Relaxed point defects in In8Al8S9Se7 (P-1)

Each is one defect in a periodic cell, named by the atoms that it adds and removes. Nearby atoms may have rearranged, and its site needn't be the most stable one. Unless it was free, the lattice is the bulk crystal's, which may come from another functional.

Al in place of one S atom (Al33In32S35Se28, charge +3), loosely relaxed in r2SCAN+rVV10:
128
Lattice="-0.1579 14.8013 -0.0873 -1.7161 1.5521 15.3973 14.6124 7.4028 -0.0983" pbc="T T T"
Se 8.942 17.5 0.838
Se 9.35 6.442 1.022
Se 9.094 10.128 0.984
Se 1.699 10.194 1.037
Se 9.31 13.796 1.021
Se 1.918 6.506 1.113
Se 1.731 13.927 1.148
Se 1.419 2.896 1.202
In 12.905 10.003 1.503
In 12.29 13.823 1.534
In 5.82 17.465 1.531
In 5.959 10.148 1.612
In 12.981 17.568 1.584
In 12.201 21.275 1.61
In 5.075 6.45 1.676
In 4.899 13.927 1.743
Al 9.067 15.718 2.41
Al 9.047 19.339 2.358
Al 9.117 8.296 2.501
Al 1.84 8.383 2.542
Al 9.189 11.948 2.526
Al 1.73 12.004 2.567
Al 1.603 15.842 2.562
Al 1.748 4.726 2.69
S 7.3 4.534 3.642
S 7.169 15.644 3.641
S 7.224 8.248 3.725
S 7.269 11.953 3.693
S 10.886 19.35 3.652
S 3.702 4.687 3.792
S -0.098 8.173 3.773
S -0.125 11.855 3.841
S 10.88 15.615 3.751
S 3.454 15.744 3.841
S -0.102 0.988 3.938
S 10.924 8.2 3.859
S 11.02 11.985 3.86
S 3.536 12.119 3.91
S 3.609 8.286 3.957
Al 0.222 5.971 4.65
Al 7.206 17.521 4.902
Al 7.281 10.111 5.003
Al 10.892 10.098 5.047
Al 10.847 17.513 4.955
Al 3.731 2.86 5.092
Al 3.668 10.226 5.099
Al -0.032 10.032 5.157
Al 0.085 2.657 5.351
In 8.966 14.363 5.739
In 5.808 5.935 5.811
In 1.793 14.121 5.798
In 12.696 20.731 5.81
In 9.079 6.852 5.868
In 5.722 13.39 5.902
In 2.169 7.14 6.234
S 5.429 17.756 6.258
S 5.507 10.37 6.36
In 12.792 13.029 6.397
Se 9.003 17.429 6.464
Se 12.697 17.593 6.46
Se 9.075 9.959 6.575
Se 12.756 10.257 6.596
Se 1.934 3.035 6.678
Se 1.838 9.908 6.671
Se 11.029 13.823 8.443
Se 3.678 6.25 8.545
Se 3.644 13.652 8.582
Se 10.826 21.026 8.576
Se 0.006 6.209 8.734
S 7.264 13.325 8.746
Se -0.097 13.409 8.736
S 7.352 6.03 8.833
In 7.16 10.295 9.231
In 6.997 17.791 9.169
In 3.665 16.773 9.277
In 10.934 9.403 9.431
In 10.852 17.204 9.4
In -0.156 10.259 9.501
In 3.733 9.749 9.554
In 0.022 2.73 9.69
Al 9.112 13.501 9.992
Al 5.542 6.27 10.117
Al 1.816 13.554 10.131
Al 5.483 13.566 10.107
Al 12.771 13.702 10.118
Al 8.993 20.928 10.093
Al 12.654 20.983 10.106
Al 1.909 6.198 10.166
S 9.206 11.649 11.242
S 9.155 15.389 11.212
S 1.818 15.46 11.344
S 5.519 15.457 11.341
S 5.389 19.222 11.326
S 1.845 4.36 11.443
S 9.183 8.005 11.43
S 1.911 8.09 11.381
S 5.567 8.102 11.419
S 1.839 11.709 11.419
S 12.864 11.828 11.371
S 12.819 15.521 11.425
S 9.036 19.066 11.363
S 12.735 22.855 11.381
S 5.533 11.757 11.461
S 12.747 19.17 11.461
Al 10.984 11.747 12.614
Al 3.671 15.391 12.639
Al 10.918 15.376 12.625
Al 3.707 4.385 12.703
Al 3.724 7.999 12.725
Al 11.022 7.968 12.736
Al 3.667 11.784 12.731
Al 10.853 19.139 12.691
In 7.71 9.914 13.408
In 7.612 17.194 13.374
In 6.973 6.202 13.518
In 6.92 13.626 13.489
In -0.384 6.223 13.553
In 0.469 9.852 13.578
In -0.489 13.603 13.568
In 0.425 17.227 13.603
Se 10.862 9.9 14.114
Se 10.675 17.23 14.104
Se 3.489 17.292 14.058
Se 3.56 9.888 14.167
Se 3.808 13.625 14.225
Se 11.044 13.559 14.155
Se 10.995 20.973 14.21
Se 3.836 6.188 14.257

Al in place of one S atom (Al33In32S35Se28, charge -1), relaxed in r2SCAN+rVV10:
128
Lattice="-0.1579 14.8013 -0.0873 -1.7161 1.5521 15.3973 14.6124 7.4028 -0.0983" pbc="T T T"
Se 1.421 10.207 0.944
Se 1.351 2.734 1.038
Se 1.696 6.547 1.026
Se 1.902 13.871 0.986
Se 9.068 17.543 1.019
Se 9.404 6.444 1.138
Se 9.399 10.163 1.092
Se 9.489 13.873 1.163
In 12.328 20.755 1.449
In 6.137 10.219 1.646
In 12.932 14.097 1.588
In 5.886 17.432 1.604
In 12.838 17.576 1.594
In 4.983 13.863 1.657
In 4.805 6.256 1.779
In 12.818 8.937 1.885
Al 1.689 15.758 2.427
Al 1.225 4.664 2.508
Al 1.69 8.433 2.491
Al 1.692 12.006 2.47
Al 9.025 19.39 2.52
Al 9.209 8.324 2.582
Al 9.46 12.007 2.609
Al 9.161 15.74 2.586
Al 13.336 11.404 3.031
S 3.578 15.875 3.65
S 7.21 4.595 3.708
S 3.193 4.786 3.725
S 7.241 8.327 3.688
S 3.635 8.461 3.652
S 7.5 11.998 3.75
S 3.589 12.137 3.687
S 7.18 15.708 3.714
S -0.091 11.909 3.847
S 0.022 15.284 3.88
S 0.016 8.181 3.978
S 10.885 15.677 4.032
S 10.717 19.472 3.994
S 10.888 8.209 4.082
S 11.205 11.991 4.123
Al -0.187 2.457 5.003
Al 3.53 2.945 4.969
Al 7.329 10.147 5.022
Al 3.672 10.298 4.962
Al 7.11 17.582 4.973
Al -0.004 10.1 5.161
Al 10.787 17.586 5.197
Al 10.959 10.075 5.349
In 2.016 14.223 5.717
In 12.817 20.891 5.744
In 2.155 7.135 5.818
In -0.436 5.311 5.913
In 5.569 6.012 5.91
In 8.99 6.779 5.907
In 5.757 13.408 5.879
In 9.073 14.365 5.913
S 5.227 17.901 6.179
S 5.485 10.424 6.271
Se 1.724 2.792 6.51
Se 1.924 10.096 6.589
Se 8.85 17.476 6.627
Se 12.752 17.702 6.556
Se 9.006 10.022 6.704
Se 12.832 9.738 6.75
Se 10.777 21.147 8.445
Se 10.898 13.668 8.534
Se -0.013 13.474 8.648
Se 3.69 13.738 8.685
Se 0.044 6.193 8.809
Se 3.73 6.375 8.756
S 7.255 6.042 8.867
S 7.219 13.422 8.854
In 10.953 9.597 9.331
In 3.612 16.815 9.292
In 10.893 16.881 9.299
In 6.925 17.83 9.257
In 3.764 9.487 9.449
In -0.003 10.346 9.377
In 7.093 10.421 9.366
In 0.144 2.925 9.464
Al 12.658 21.047 9.917
Al 8.974 20.988 10.003
Al 9.085 13.583 10.088
Al 12.716 13.645 10.071
Al 1.822 13.626 10.161
Al 5.473 13.651 10.248
Al 1.906 6.267 10.282
Al 5.533 6.268 10.29
S 9.013 19.098 11.223
S 12.762 19.196 11.208
S 12.742 22.911 11.188
S 9.122 8.058 11.34
S 9.078 15.461 11.33
S 12.791 15.501 11.347
S 9.092 11.766 11.411
S 12.836 11.815 11.379
S 1.785 15.528 11.366
S 1.872 4.418 11.543
S 1.914 8.166 11.484
S 1.808 11.794 11.458
S 5.491 15.545 11.479
S 5.448 19.235 11.515
S 5.604 8.135 11.564
S 5.53 11.844 11.602
Al 10.892 19.158 12.447
Al 11.029 8.025 12.534
Al 10.973 11.803 12.636
Al 10.929 15.403 12.62
Al 3.598 15.47 12.704
Al 3.712 4.433 12.812
Al 3.727 8.071 12.823
Al 3.617 11.821 12.784
In -0.498 13.659 13.395
In 7.843 9.909 13.528
In 7.75 17.308 13.468
In -0.497 6.242 13.565
In 7.04 6.256 13.597
In 0.376 9.901 13.601
In 6.907 13.726 13.621
In 0.414 2.589 13.696
Se 11.017 20.998 13.941
Se 10.905 9.88 14.012
Se 10.792 17.348 13.977
Se 11.078 13.621 14.186
Se 3.39 17.343 14.156
Se 3.872 6.251 14.342
Se 3.49 9.953 14.263
Se 3.696 13.682 14.264

Al in place of one S atom (Al33In32S35Se28, charge -3), relaxed in r2SCAN+rVV10:
128
Lattice="-0.1579 14.8013 -0.0873 -1.7161 1.5521 15.3973 14.6124 7.4028 -0.0983" pbc="T T T"
Se 9.012 10.055 0.936
Se 1.624 10.197 0.883
Se 9.106 17.494 0.944
Se 2.222 6.556 0.975
Se 9.177 13.807 1.038
Se 1.845 13.917 1.038
Se 1.614 2.772 1.119
Se 9.311 6.404 1.085
In 5.264 6.549 1.65
In 12.932 17.522 1.602
In 5.726 10.153 1.701
In 5.892 17.597 1.663
In 12.711 7.118 1.761
In 5.038 13.993 1.81
In 12.831 14.179 1.872
In 13.247 10.227 1.994
Al 1.864 8.413 2.44
Al 9.048 11.904 2.429
Al 1.761 11.986 2.43
Al 1.922 4.724 2.543
Al 9.109 8.275 2.52
Al 9.108 15.672 2.486
Al 9.168 19.332 2.455
Al 1.692 15.749 2.559
S 3.951 4.517 3.591
Al -0.32 4.907 3.719
S 3.743 8.452 3.676
S 7.155 11.927 3.655
S 3.621 12.069 3.695
S 7.185 15.765 3.671
S 10.991 19.27 3.744
S 7.442 4.597 3.77
S 0.079 8.311 3.795
S 7.225 8.295 3.754
S 10.843 11.778 3.753
S -0.045 11.992 3.772
S 3.581 15.685 3.77
S 10.894 15.571 3.856
S 10.83 8.094 3.972
S -0.053 15.482 3.954
Al -0.018 2.727 5.05
Al 3.686 10.249 5.043
Al 7.258 17.582 5.03
Al 3.797 2.777 5.052
Al 10.839 10.004 5.14
Al 0.077 10.149 5.07
Al 7.232 10.144 5.054
Al 10.875 17.473 5.076
In 1.68 5.886 5.554
In 4.748 6.473 5.709
In 12.721 13.146 5.73
In 1.931 13.667 5.72
In 12.636 20.846 5.657
In 8.586 6.604 5.85
In 9.784 13.712 5.877
In 6.584 13.861 5.88
S 5.424 17.653 6.305
S 5.457 10.223 6.383
Se 12.815 17.599 6.443
Se 1.924 2.947 6.538
Se 9.004 10.135 6.635
Se 12.755 10.101 6.56
Se 1.89 10.274 6.591
Se 9.04 17.471 6.594
Se 10.77 21.165 8.487
Se 3.661 13.767 8.643
Se -0.067 6.08 8.743
Se 3.693 6.339 8.741
Se -0.079 13.501 8.652
Se 10.803 13.65 8.811
S 7.269 6.009 8.899
S 7.252 13.417 8.99
In 6.965 17.842 9.137
In 3.651 16.798 9.222
In 3.733 9.42 9.295
In 10.925 9.488 9.317
In -0.064 10.373 9.325
In 0.065 2.941 9.432
In 7.13 10.427 9.393
In 10.874 16.803 9.374
Al 12.627 21.043 9.975
Al 1.791 13.652 10.122
Al 8.973 20.965 10.058
Al 1.828 6.238 10.201
Al 5.415 13.639 10.246
Al 12.719 13.585 10.186
Al 5.5 6.222 10.269
Al 9.019 13.565 10.351
S 1.758 15.551 11.332
S 9.04 19.091 11.291
S 12.752 19.211 11.286
S 12.698 22.898 11.257
S 9.131 8.03 11.4
S 1.836 8.144 11.395
S 1.746 11.814 11.41
S 12.818 15.45 11.447
S 1.802 4.404 11.492
S 5.567 8.101 11.517
S 12.827 11.751 11.483
S 5.456 15.52 11.492
S 9.081 15.478 11.514
S 5.399 19.192 11.494
S 9.047 11.722 11.617
S 5.459 11.807 11.559
Al 11.009 7.98 12.641
Al 10.894 19.177 12.552
Al 3.659 8.052 12.717
Al 3.551 11.828 12.73
Al 10.969 15.393 12.747
Al 3.552 15.46 12.695
Al 3.649 4.408 12.762
Al 10.972 11.769 12.766
In -0.517 13.656 13.438
In 7.733 17.312 13.499
In -0.43 6.178 13.647
In 6.923 6.229 13.615
In 7.801 9.779 13.643
In 0.352 9.862 13.576
In 6.775 13.665 13.64
In 0.428 2.503 13.751
Se 10.898 9.831 14.123
Se 3.347 17.342 14.14
Se 10.84 17.354 14.064
Se 11.008 20.983 14.093
Se 3.439 9.929 14.158
Se 3.617 13.658 14.249
Se 3.764 6.254 14.272
Se 11.129 13.593 14.306

Al in place of one S atom (Al33In32S35Se28, charge +2, atomic moments summing to 0.4 μB), loosely relaxed in r2SCAN+rVV10:
128
Lattice="-0.1579 14.8013 -0.0873 -1.7161 1.5521 15.3973 14.6124 7.4028 -0.0983" pbc="T T T"
Se 1.571 10.186 0.944
Se 8.961 17.52 0.936
Se 1.439 2.772 0.958
Se 9.327 6.479 1.048
Se 1.67 6.564 1.032
Se 9.386 10.199 1.033
Se 1.928 13.917 0.956
Se 9.593 13.886 1.148
In 13.107 9.924 1.383
In 5.875 17.464 1.544
In 6.144 10.244 1.594
In 5.022 13.954 1.617
In 13.186 17.548 1.592
In 12.192 21.193 1.687
In 4.832 6.241 1.752
In 12.54 14.306 1.776
Al 1.344 4.659 2.421
Al 1.757 12.04 2.415
Al 1.67 15.786 2.416
Al 8.991 19.4 2.408
Al 9.186 8.349 2.515
Al 1.73 8.418 2.52
Al 9.111 15.765 2.547
Al 9.474 11.999 2.58
S 7.216 4.626 3.65
Al 13.502 11.944 3.625
S 7.242 8.339 3.652
S -0.106 11.986 3.699
S 7.549 12.035 3.737
S 3.604 12.197 3.696
S 7.16 15.708 3.69
S 3.501 15.864 3.708
S 10.802 19.446 3.737
S 0.015 0.635 3.799
S 3.13 4.817 3.798
S 3.637 8.437 3.761
S 10.927 8.207 3.934
S -0.001 8.277 3.96
S 10.872 15.677 3.958
S 11.217 11.985 4.149
Al 7.117 17.613 4.906
Al 3.545 2.956 4.988
Al 7.351 10.162 4.976
Al 3.709 10.36 4.959
Al -0.014 10.22 5.1
Al 10.825 17.635 5.065
Al -0.142 2.356 5.181
Al 10.972 10.001 5.291
In 1.903 14.01 5.652
In 9.007 6.85 5.839
In 2.152 7.401 5.836
In 5.821 13.457 5.947
In 9.031 14.464 5.937
In 12.688 20.9 5.875
In 5.754 6.027 5.996
In 0.086 5.287 6.216
S 5.258 17.929 6.157
S 5.524 10.466 6.251
Se 8.904 17.566 6.503
Se 12.741 17.794 6.476
Se 1.729 2.857 6.584
Se 9.035 9.937 6.645
Se 1.906 10.211 6.554
Se 12.799 9.728 6.754
Se 10.845 13.61 8.518
Se 3.745 6.34 8.644
Se 3.656 13.696 8.606
Se 10.763 21.084 8.558
Se -0.102 13.459 8.701
Se -0.035 6.325 8.766
S 7.309 6.012 8.92
S 7.221 13.337 8.852
In 7.085 10.37 9.315
In 3.703 16.803 9.258
In 10.844 16.803 9.333
In 7.035 17.82 9.281
In 10.858 9.461 9.45
In -0.124 10.287 9.406
In 3.765 9.524 9.47
In 0.027 2.581 9.698
Al 12.618 20.973 10.047
Al 9.077 13.502 10.117
Al 1.806 13.572 10.112
Al 12.635 13.569 10.062
Al 8.982 20.934 10.136
Al 1.917 6.227 10.157
Al 5.512 6.232 10.247
Al 5.436 13.592 10.189
S 1.788 15.483 11.315
S 1.827 4.38 11.419
S 1.897 8.12 11.388
S 1.804 11.733 11.404
S 9.109 11.679 11.444
S 12.824 11.755 11.388
S 9.079 15.377 11.377
S 12.753 15.423 11.354
S 5.473 15.497 11.407
S 9.015 19.063 11.39
S 12.732 19.132 11.356
S 12.706 22.825 11.355
S 9.161 7.985 11.519
S 5.566 8.099 11.524
S 5.397 19.19 11.458
S 5.499 11.795 11.559
Al 10.883 19.108 12.646
Al 3.649 4.401 12.736
Al 10.976 11.747 12.692
Al 10.924 15.329 12.68
Al 3.601 15.43 12.663
Al 11.035 7.928 12.774
Al 3.685 8.03 12.777
Al 3.594 11.789 12.762
In -0.409 13.561 13.435
In -0.359 6.228 13.454
In 0.383 9.836 13.506
In 7.665 9.889 13.464
In 6.886 13.684 13.549
In 7.659 17.221 13.462
In 0.458 2.437 13.619
In 6.972 6.189 13.595
Se 10.756 17.225 14.1
Se 3.364 17.315 14.093
Se 3.466 9.911 14.226
Se 10.899 9.871 14.167
Se 3.666 13.655 14.239
Se 11.057 20.91 14.209
Se 3.757 6.204 14.29
Se 11.109 13.548 14.252

Al in place of one S atom (Al33In32S35Se28, charge -2, atomic moments summing to 0.4 μB), loosely relaxed in r2SCAN+rVV10:
128
Lattice="-0.1579 14.8013 -0.0873 -1.7161 1.5521 15.3973 14.6124 7.4028 -0.0983" pbc="T T T"
Se 2.21 6.568 0.943
Se 9.029 10.069 0.936
Se 1.64 10.217 0.876
Se 9.078 17.503 0.946
Se 1.861 13.924 1.043
Se 1.625 2.776 1.123
Se 9.363 6.416 1.081
Se 9.318 13.81 1.053
In 5.246 6.56 1.581
In 5.889 17.6 1.645
In 13.012 17.605 1.639
In 12.601 6.911 1.72
In 5.769 10.156 1.683
In 5.016 14.01 1.789
In 13.295 10.093 2.006
In 12.654 14.03 1.97
Al 1.861 8.419 2.419
Al 9.091 11.908 2.438
Al 1.78 11.994 2.433
Al 1.929 4.753 2.505
Al 9.12 8.287 2.516
Al 9.11 15.685 2.485
Al 9.156 19.34 2.452
Al 1.696 15.75 2.565
S 3.932 4.556 3.582
S 7.188 11.945 3.645
S 0.037 8.324 3.734
S 3.736 8.445 3.66
S -0.051 11.988 3.749
S 3.63 12.085 3.711
S 7.186 15.762 3.665
S 10.976 19.3 3.749
S 7.433 4.608 3.768
Al -0.267 4.901 3.806
S 7.24 8.286 3.753
S 10.895 11.792 3.758
S 10.907 15.593 3.843
S 3.573 15.689 3.787
S 0.066 0.674 4
S 10.856 8.117 3.952
Al 3.779 2.805 5.026
Al 7.248 10.149 5.035
Al 3.691 10.241 5.026
Al 7.241 17.588 5.019
Al -0.088 2.661 5.069
Al 10.85 10.013 5.141
Al 0.071 10.139 5.051
Al 10.89 17.492 5.073
In 1.706 6.033 5.598
In 4.887 6.481 5.66
In 1.952 13.638 5.747
In 12.668 20.832 5.718
In 8.715 6.589 5.829
In 12.722 13.133 5.813
In 9.759 13.724 5.906
In 6.537 13.858 5.859
S 5.401 17.678 6.289
S 5.467 10.213 6.36
Se 12.824 17.604 6.44
Se 1.877 3.033 6.463
Se 12.739 10.082 6.596
Se 9.013 10.167 6.619
Se 1.886 10.256 6.567
Se 9.037 17.463 6.567
Se 10.77 21.146 8.51
Se 3.65 13.766 8.635
Se -0.083 6.081 8.739
Se 3.689 6.349 8.701
Se -0.095 13.498 8.669
Se 10.789 13.657 8.817
S 7.282 5.996 8.892
S 7.248 13.427 8.982
In 6.975 17.842 9.114
In 3.634 16.797 9.242
In 3.731 9.426 9.284
In -0.077 10.371 9.345
In 10.892 9.487 9.366
In 7.114 10.439 9.379
In 10.864 16.809 9.389
In 0.083 2.918 9.457
Al 12.619 21.033 10.008
Al 1.787 13.648 10.124
Al 8.972 20.948 10.078
Al 1.832 6.24 10.176
Al 5.495 6.218 10.238
Al 5.41 13.643 10.234
Al 12.707 13.583 10.19
Al 9.006 13.566 10.359
S 1.755 15.545 11.339
S 9.046 19.078 11.327
S 12.743 19.204 11.33
S 12.686 22.893 11.285
S 9.126 8.01 11.429
S 1.835 8.143 11.375
S 1.751 11.811 11.413
S 1.803 4.406 11.472
S 5.561 8.096 11.491
S 12.812 11.741 11.48
S 12.805 15.446 11.457
S 5.437 15.533 11.468
S 9.078 15.474 11.53
S 5.391 19.19 11.468
S 9.04 11.722 11.628
S 5.465 11.821 11.56
Al 10.891 19.155 12.612
Al 3.648 4.41 12.749
Al 11.003 7.975 12.676
Al 3.658 8.052 12.7
Al 3.557 11.831 12.733
Al 3.551 15.463 12.7
Al 10.965 11.761 12.781
Al 10.962 15.382 12.773
In 0.345 9.875 13.527
In -0.495 13.671 13.452
In 7.694 17.311 13.474
In -0.423 6.169 13.63
In 6.922 6.23 13.585
In 7.766 9.795 13.615
In 6.779 13.681 13.633
In 0.43 2.511 13.739
Se 3.445 9.926 14.15
Se 10.822 17.322 14.128
Se 3.35 17.35 14.137
Se 11.01 20.98 14.134
Se 10.874 9.83 14.153
Se 3.761 6.255 14.26
Se 11.137 13.58 14.324
Se 3.624 13.662 14.255

Al in place of one Se atom (Al33In32S36Se27, charge +1), relaxed in r2SCAN+rVV10:
128
Lattice="-0.1579 14.8013 -0.0873 -1.7161 1.5521 15.3973 14.6124 7.4028 -0.0983" pbc="T T T"
Se 8.986 10.165 0.889
Se 1.871 2.771 0.998
Se 1.589 10.179 1.022
Se 9.285 6.181 1.084
Se 1.971 6.5 1.121
Se 1.953 13.877 1.053
Se 9.196 14.185 1.075
In 5.898 10.127 1.615
In 13.239 10.107 1.669
In 12.274 14.113 1.654
In 13.192 17.549 1.744
In 12.182 21.086 1.664
In 5.105 6.605 1.779
In 5.063 13.789 1.781
In 5.411 17.57 2.119
Al 9.118 8.243 2.375
Al 9.113 12.105 2.366
Al 1.889 4.589 2.53
Al 1.773 12.024 2.528
Al 1.777 15.777 2.466
Al 9.07 16.233 2.509
Al 9.058 18.98 2.484
Al 1.777 8.375 2.567
S 7.237 11.996 3.61
S 10.977 12.032 3.611
S 7.258 8.263 3.667
S 10.944 8.257 3.701
S 7.164 15.774 3.736
S 0.084 0.867 3.829
S 7.292 4.54 3.777
S 0.036 4.583 3.79
S 3.765 4.588 3.805
S 3.641 8.322 3.836
S -0.081 11.981 3.821
S 3.605 12.081 3.827
S 3.633 15.786 3.792
S -0.066 8.304 3.876
S 10.853 15.732 3.894
S 10.804 19.466 3.898
Al 7.322 10.147 4.929
Al 10.92 10.176 4.893
Al 0.112 2.74 5.086
Al 3.693 10.21 5.072
Al 7.19 17.573 5.091
Al 10.886 17.602 5.139
Al 3.725 2.815 5.214
Al 0.046 10.162 5.161
In 9.124 6.864 5.724
In 12.771 13.408 5.738
In 9.007 14.358 5.723
In 1.747 14.243 5.837
In 12.771 20.855 5.798
In 1.848 6.916 5.886
In 5.709 13.352 5.928
In 5.719 6.031 5.962
S 5.559 10.359 6.309
Se 12.792 10.296 6.362
S 5.391 17.81 6.417
Se 9.131 10.069 6.454
Se 12.799 17.77 6.54
Se 1.903 10.042 6.649
Se 9.007 17.424 6.632
Se 1.883 2.659 6.689
Se 10.846 21.12 8.54
Se 10.91 13.684 8.622
Se 3.745 6.331 8.683
Se 3.671 13.676 8.68
Se -0.018 6.101 8.759
Se -0.033 13.435 8.781
S 7.333 5.969 8.879
S 7.27 13.366 8.87
In -0.132 2.998 9.28
In 7.199 10.394 9.304
In 10.948 16.823 9.347
In 7.093 17.747 9.268
In 3.831 9.412 9.448
In 10.982 9.477 9.359
In -0.012 10.333 9.427
In 3.684 16.82 9.369
Al 12.735 13.623 10.15
Al 9.019 20.966 10.056
Al 12.662 21.007 10.082
Al 1.887 6.187 10.178
Al 5.552 6.179 10.229
Al 9.1 13.545 10.164
Al 1.852 13.586 10.224
Al 5.485 13.582 10.214
S 1.801 4.281 11.366
S 9.191 8.04 11.408
S 1.967 8.059 11.439
S 9.115 15.45 11.377
S 1.845 15.487 11.44
S 12.815 15.483 11.427
S 8.987 19.149 11.396
S 12.739 19.173 11.4
S 12.728 22.881 11.351
S 1.834 11.745 11.518
S 9.123 11.711 11.47
S 12.835 11.794 11.481
S 5.536 15.47 11.463
S 5.386 19.156 11.47
S 5.659 8.01 11.551
S 5.574 11.77 11.568
Al 10.864 19.153 12.638
Al 3.59 4.35 12.663
Al 11.031 7.992 12.721
Al 10.968 11.76 12.745
Al 3.685 15.381 12.737
Al 10.949 15.391 12.694
Al 3.786 7.942 12.783
Al 3.684 11.76 12.785
In 0.216 2.413 13.416
In 7.367 6.08 13.442
In 0.481 9.781 13.545
In 7.735 9.823 13.529
In -0.477 13.549 13.545
In 7.645 17.11 13.508
In -0.423 6.256 13.625
In 6.973 13.638 13.557
Se 3.448 17.327 14.142
Se 10.736 17.292 14.109
Se 3.585 9.841 14.206
Se 10.901 9.861 14.182
Se 10.964 20.975 14.163
Se 3.628 6.091 14.305
Se 3.809 13.602 14.303
Se 11.086 13.603 14.262
Al 5.374 19.006 15.068

Al in place of one Se atom (Al33In32S36Se27, charge +3), relaxed in r2SCAN+rVV10:
128
Lattice="-0.1579 14.8013 -0.0873 -1.7161 1.5521 15.3973 14.6124 7.4028 -0.0983" pbc="T T T"
Se 1.802 2.717 0.877
Se 8.931 17.558 0.922
Se 1.696 10.127 0.959
Se 9.049 10.18 0.952
Se 1.956 13.85 1.028
Se 9.252 6.478 1.064
Se 9.25 13.899 1.051
In 12.249 21.317 1.581
In 5.861 10.186 1.675
In 12.284 14.043 1.682
In 5.833 17.429 1.678
In 13.023 17.583 1.7
In 12.885 10.204 1.767
In 5.078 13.826 1.756
In 5.562 6.414 2.093
Al 1.99 4.593 2.433
Al 1.805 15.747 2.445
Al 9.057 19.395 2.43
Al 9.138 8.374 2.493
Al 1.799 12.007 2.506
Al 9.138 12.002 2.482
Al 9.054 15.781 2.495
Al 1.831 8.743 2.785
S 0.083 4.69 3.623
S 0.058 0.988 3.721
S 7.279 12.013 3.739
S 11.009 12.003 3.728
S 10.9 19.417 3.71
S 7.357 4.612 3.79
S 3.761 4.677 3.79
S -0.04 8.288 3.836
S 3.688 8.272 3.834
S 7.279 8.306 3.78
S 10.962 8.283 3.823
S -0.074 11.965 3.753
S 3.629 12.008 3.801
S 3.607 15.738 3.778
S 7.183 15.712 3.762
S 10.864 15.687 3.844
Al 0.154 2.862 4.983
Al 10.955 10.179 5.049
Al 7.216 17.578 5.033
Al 10.847 17.603 5.036
Al 3.776 2.837 5.088
Al 0.027 10.173 5.135
Al 3.701 10.181 5.112
Al 7.318 10.183 5.052
In 12.786 20.882 5.727
In 9.074 6.916 5.841
In 12.79 13.435 5.827
In 8.954 14.332 5.841
In 1.698 14.411 5.808
In 1.858 6.745 5.879
In 5.537 13.385 5.942
In 5.728 5.957 6.241
S 5.412 17.781 6.349
S 5.526 10.355 6.391
Se 12.906 10.375 6.385
Se 12.75 17.773 6.457
Se 1.923 2.75 6.577
Se 1.87 10.012 6.628
Se 9.138 10.059 6.588
Se 9.027 17.503 6.58
Se 10.787 21.114 8.517
Se 3.628 13.739 8.65
Se 10.894 13.696 8.586
Se -0.099 13.44 8.725
Se -0.008 6.03 8.757
Se 3.72 6.306 8.792
S 7.218 13.358 8.857
S 7.225 6.016 9
In 10.863 16.907 9.243
In 0.044 2.916 9.347
In 11.007 9.44 9.316
In -0.057 10.35 9.294
In 7.091 10.369 9.316
In 3.62 16.819 9.385
In 6.919 17.804 9.394
In 3.775 9.412 9.472
Al 9.063 13.547 10.123
Al 12.721 13.607 10.079
Al 8.986 20.973 10.065
Al 12.614 21.001 10.052
Al 1.841 6.187 10.246
Al 1.786 13.586 10.164
Al 5.433 13.604 10.204
Al 5.472 6.213 10.409
S 9.076 15.464 11.314
S 12.703 22.856 11.343
S 1.804 8.105 11.431
S 9.147 8.053 11.403
S 1.796 11.726 11.434
S 9.15 11.689 11.383
S 1.773 15.472 11.393
S 8.984 19.138 11.378
S 12.709 19.164 11.367
S 1.761 4.345 11.525
S 12.828 15.429 11.455
S 5.461 15.484 11.467
S 5.497 11.782 11.552
S 12.891 11.86 11.553
S 5.494 8.055 11.71
S 5.353 19.224 11.692
Al 10.874 15.427 12.643
Al 10.851 19.149 12.632
Al 10.998 8.009 12.701
Al 10.935 11.737 12.712
Al 3.59 15.402 12.734
Al 3.561 8.056 12.838
Al 3.604 11.764 12.773
Al 3.552 4.332 12.852
In -0.832 6.313 13.372
In 0.333 10.03 13.379
In 7.576 6.191 13.52
In 7.658 9.957 13.468
In -0.556 13.636 13.463
In 0.25 17.104 13.478
In 7.582 17.157 13.507
In 6.814 13.642 13.561
Se 10.755 17.284 14.096
Se 10.868 9.876 14.165
Se 11.1 13.614 14.209
Se 3.334 17.259 14.203
Se 10.922 20.988 14.155
Se 3.377 9.924 14.272
Se 3.739 13.604 14.28
Se 3.361 6.216 14.435
Al 1.051 6.511 15.347
